Relaxed structures: W(110) on HfC(110) (rock salt structure)

The metal film is strained to fit the substrate, and the learned potential PET-MAD placed it. DFT then relaxed the substrate's upper half and the film's two nearest planes, with the rest of the film rigid.

The substrate's slab alone (20 C and 20 Hf atoms), relaxed in r2SCAN+rVV10:
40
Lattice="6.5481 4.6302 0 -6.5481 4.6302 0 0 0 26.4992" pbc="T T F"
C -3.274 2.315 5.5
C 0 2.315 5.5
C 3.274 2.315 5.5
C 0 6.945 5.5
Hf 0 0.001 5.58
Hf -3.274 4.631 5.58
Hf 0 4.631 5.58
Hf 3.274 4.631 5.58
C -4.912 4.631 7.022
C -1.638 4.631 7.022
C 1.637 4.631 7.022
C 4.911 4.631 7.022
Hf -1.637 2.316 7.056
Hf 1.637 2.316 7.056
Hf -1.637 6.946 7.056
Hf 1.637 6.946 7.056
Hf 0 0 8.716
C -3.274 2.315 8.716
C 0 2.315 8.716
C 3.274 2.315 8.716
Hf -3.274 4.63 8.716
Hf 0 4.63 8.716
Hf 3.274 4.63 8.716
C 0 6.945 8.716
Hf -1.637 2.316 10.376
Hf 1.637 2.316 10.376
C -4.911 4.631 10.41
C -1.637 4.631 10.41
C 1.637 4.631 10.41
C 4.911 4.631 10.41
Hf -1.638 6.946 10.376
Hf 1.637 6.946 10.376
Hf 0 0.001 11.851
C -3.274 2.315 11.931
C 0 2.315 11.931
C 3.274 2.315 11.931
Hf -3.274 4.631 11.851
Hf 0 4.631 11.851
Hf 3.274 4.631 11.851
C 0 6.945 11.931

The strained film alone (36 W atoms), relaxed in r2SCAN+rVV10:
36
Lattice="6.5481 4.6302 0 -6.5481 4.6302 0 0 0 26.4992" pbc="T T F"
W -0.555 2.324 14.153
W 2.355 3.353 14.153
W -2.738 3.868 14.153
W 5.265 4.382 14.153
W 0.172 4.897 14.153
W -4.921 5.411 14.153
W 3.082 5.926 14.153
W -2.01 6.44 14.153
W 0.9 7.469 14.153
W 0.164 0.265 16.361
W -2.018 1.809 16.361
W 0.892 2.837 16.361
W -4.201 3.352 16.361
W 3.802 3.866 16.361
W -1.291 4.381 16.361
W 1.619 5.41 16.361
W -3.474 5.924 16.361
W -0.563 6.953 16.361
W -0.567 2.324 18.63
W 2.343 3.353 18.63
W -2.75 3.868 18.63
W 5.253 4.382 18.63
W 0.16 4.896 18.63
W -4.933 5.411 18.63
W 3.07 5.925 18.63
W -2.023 6.44 18.63
W 0.888 7.469 18.63
W 0.16 0.266 20.866
W -2.023 1.81 20.866
W 0.888 2.839 20.866
W -4.205 3.353 20.866
W 3.798 3.868 20.866
W -1.295 4.382 20.866
W 1.615 5.411 20.866
W -3.478 5.925 20.866
W -0.568 6.954 20.866
